Relaxed crystal structures

Pb3O(BO3)F (Pbcm), relaxed in r2SCAN+rVV10:
{"group": "Pbcm", "cell": {"a": 7.541, "b": 6.449, "c": 11.978}, "sites": [["Pb", "4d", 0.1105, 0.0579, 0.25], ["Pb", "8e", 0.3349, 0.5326, 0.1052], ["B", "4c", 0.0237, 0.25, 0], ["O", "4c", 0.2066, 0.25, 0], ["O", "4d", 0.1907, 0.418, 0.25], ["O", "8e", 0.0671, 0.7047, 0.097], ["F", "4d", 0.4324, 0.7977, 0.25]]}

Pb2OF2 (P42/nmc), relaxed in r2SCAN+rVV10:
{"group": "P4_2/nmc", "origin": 1, "cell": {"a": 8.1, "c": 5.679}, "sites": [["Pb", "8g", 0, 0.2736, 0.3143], ["O", "4d", 0, 0.5, 0.0934], ["F", "8f", 0.208, 0.208, 0]]}

Pb3O4 (Pbam), relaxed in r2SCAN+rVV10:
{"group": "Pbam", "cell": {"a": 9.403, "b": 8.134, "c": 6.62}, "sites": [["Pb", "4f", 0, 0.5, 0.2485], ["Pb", "4g", 0.1649, 0.143, 0], ["Pb", "4h", 0.8236, 0.1135, 0.5], ["O", "8i", 0.173, 0.3278, 0.2488], ["O", "4g", 0.0888, 0.6485, 0], ["O", "4h", 0.3772, 0.1064, 0.5]]}

Pb3O4 (P42/mbc), relaxed in r2SCAN:
{"group": "P4_2/mbc", "cell": {"a": 8.903, "c": 6.629}, "sites": [["Pb", "4d", 0, 0.5, 0.25], ["Pb", "8h", 0.1453, 0.1641, 0], ["O", "8g", 0.329, 0.829, 0.25], ["O", "8h", 0.0946, 0.6341, 0]]}

B2O3 (P41212), relaxed in r2SCAN+rVV10:
{"group": "P4_12_12", "cell": {"a": 4.33, "c": 14.657}, "sites": [["B", "8b", 0.2856, 0.2624, 0.0836], ["O", "8b", 0.2519, 0.4495, 0.1576], ["O", "4a", 0.3704, 0.3704, 0]]}

B2O3 (P41212), relaxed in r2SCAN+rVV10:
{"group": "P4_12_12", "cell": {"a": 4.339, "c": 11.097}, "sites": [["B", "8b", 0.1497, 0.1543, 0.3323], ["O", "4a", 0.4449, 0.4449, 0], ["O", "8b", 0.0366, 0.6885, 0.9099]]}

PbO (P213), relaxed in r2SCAN+rVV10:
{"group": "P2_13", "cell": {"a": 5.335}, "sites": [["Pb", "4a", 0.0012, 0.0012, 0.0012], ["O", "4a", 0.3952, 0.3952, 0.3952]]}

PbO (P213), relaxed in r2SCAN:
{"group": "P2_13", "cell": {"a": 5.406}, "sites": [["Pb", "4a", -0.0024, -0.0024, -0.0024], ["O", "4a", 0.3907, 0.3907, 0.3907]]}

PbO (P21/c), relaxed in r2SCAN+rVV10:
{"group": "P2_1/c", "cell": {"a": 5.353, "b": 5.559, "c": 10.462, "beta": 88.29}, "sites": [["Pb", "4e", 0.9896, 0.2241, 0.1169], ["Pb", "4e", 0.5076, 0.7349, 0.124], ["O", "4e", 0.1161, 0.8422, 0.0905], ["O", "4e", 0.6008, 0.1145, 0.1777]]}

PbO (C2/c), relaxed in r2SCAN+rVV10:
{"group": "C2/c", "cell": {"a": 28.892, "b": 5.829, "c": 5.499, "beta": 100.83}, "sites": [["Pb", "8f", 0.0415, 0.2328, 0.0505], ["Pb", "8f", 0.1251, 0.2329, 0.6087], ["Pb", "8f", 0.2068, 0.236, 0.2051], ["O", "8f", 0.0417, 0.137, 0.4488], ["O", "8f", 0.1241, 0.1352, 0.2128], ["O", "8f", 0.2097, 0.1376, 0.6007]]}

PbO (Ibam), relaxed in r2SCAN+rVV10:
{"group": "Ibam", "cell": {"a": 5.527, "b": 11.875, "c": 4.714}, "sites": [["Pb", "8j", 0.2391, 0.1356, 0], ["O", "8j", 0.1571, 0.8164, 0]]}

PbO (C2/c), relaxed in r2SCAN+rVV10:
{"group": "C2/c", "cell": {"a": 38.193, "b": 5.852, "c": 5.501, "beta": 98.39}, "sites": [["Pb", "8f", 0.0312, 0.2329, 0.0423], ["Pb", "8f", 0.0936, 0.2312, 0.5851], ["Pb", "8f", 0.1563, 0.2326, 0.1731], ["Pb", "8f", 0.2176, 0.235, 0.7193], ["O", "8f", 0.0313, 0.1343, 0.4383], ["O", "8f", 0.0937, 0.1377, 0.1864], ["O", "8f", 0.1555, 0.1339, 0.5665], ["O", "8f", 0.2198, 0.137, 0.3292]]}

PbO (C2/c), relaxed in r2SCAN+rVV10:
{"group": "C2/c", "cell": {"a": 56.882, "b": 5.877, "c": 5.503, "beta": 95.64}, "sites": [["Pb", "8f", 0.0208, 0.2316, 0.0317], ["Pb", "8f", 0.0625, 0.2311, 0.5523], ["Pb", "8f", 0.1041, 0.2325, 0.1161], ["Pb", "8f", 0.1457, 0.2303, 0.638], ["Pb", "8f", 0.1876, 0.2318, 0.2051], ["Pb", "8f", 0.2284, 0.2341, 0.7305], ["O", "8f", 0.0208, 0.1344, 0.4283], ["O", "8f", 0.0624, 0.135, 0.1555], ["O", "8f", 0.1041, 0.1331, 0.5117], ["O", "8f", 0.1458, 0.1369, 0.2395], ["O", "8f", 0.187, 0.1333, 0.5988], ["O", "8f", 0.2299, 0.1363, 0.3399]]}

PbO (C2/c), relaxed in r2SCAN+rVV10:
{"group": "C2/c", "cell": {"a": 47.505, "b": 5.867, "c": 5.503, "beta": 96.55}, "sites": [["Pb", "8f", 0.025, 0.2315, 0.0355], ["Pb", "8f", 0.0749, 0.2329, 0.5634], ["Pb", "8f", 0.1248, 0.2306, 0.1329], ["Pb", "8f", 0.1751, 0.2321, 0.6579], ["Pb", "8f", 0.2241, 0.2345, 0.2221], ["O", "8f", 0.0249, 0.1352, 0.4323], ["O", "8f", 0.0749, 0.1333, 0.1678], ["O", "8f", 0.125, 0.1373, 0.5318], ["O", "8f", 0.1744, 0.1336, 0.2629], ["O", "8f", 0.2259, 0.1365, 0.6161]]}
